Ba4As2ClBr (P2/m)

Ba4As2ClBr was built from Sr4As2ClBr (P2/m; itself a constructed crystal) by replacing Sr by Ba.

We optimised the atoms and lattice with plane-wave r2SCAN, keeping the symmetry. For comparison we relaxed it with the hybrid HSE06, PBEsol and r2SCAN+rVV10+SOC.

Computing times, on virtual CPUs of a shared AMD EPYC server
Method | k-points | One run
r2SCAN | 4×6×4 | 90 s on 1 CPU
PBEsol | 4×6×4 | 63 s on 1 CPU
r2SCAN+rVV10+SOC | 4×6×4 | 82 s on 4 CPUs
HSE06 | 2×4×2 | 77 s on 1 CPU
HSE12s | 2×4×2 | 78 s on 1 CPU
One run is the wall time to compute the 8-atom cell from scratch, at fixed geometry with those k-points, plus any analysis of its bands, orbitals and charges, which differs between methods. Semilocal runs correct the energies, forces and stresses of HSE06 and HSE12s for a coarse k-mesh, and a single run's time leaves them out.

The formation energy's elemental references include the Br2 molecule. The HSE06 k-mesh is coarse, which can put its gap about 0.1 eV off.

Property | r2SCAN | HSE06 | PBEsol | r2SCAN+rVV10+SOC
Band gap (eV) | 1.40 | 1.84 | 0.99 | 1.26
Formation energy (eV/atom) | −1.975 | −1.862 | −1.703 | −1.999
Volume per atom (Å³) | 37.95 | 38.13 | 36.16 | 37.02
Bulk modulus (GPa) | n/a | n/a | 28 | n/a
Shear modulus (GPa) | n/a | n/a | 16 | n/a
Debye temperature from elasticity (K) | n/a | n/a | 184 | n/a
Highest TO phonon at Γ (cm⁻¹) | 154 | n/a | 151 | n/a

In r2SCAN the gap is direct; the valence edge is mainly As p; the conduction edge is mainly Ba d.

At 0 K, r2SCAN finds no imaginary vibration at the zone centre.

The crystal is monoclinic (P2/m). Its primitive cell in fractional coordinates:
a, b, c = 8.187, 4.767, 8.258 Å; α, β, γ = 90°, 109.64°, 90°
Cl 0.5 0 0.5
As 0 0 0
As 0 0.5 0.5
Br 0.5 0.5 0
Ba 0.2222 0 0.7385
Ba 0.7778 0 0.2615
Ba 0.2238 0.5 0.2434
Ba 0.7762 0.5 0.7566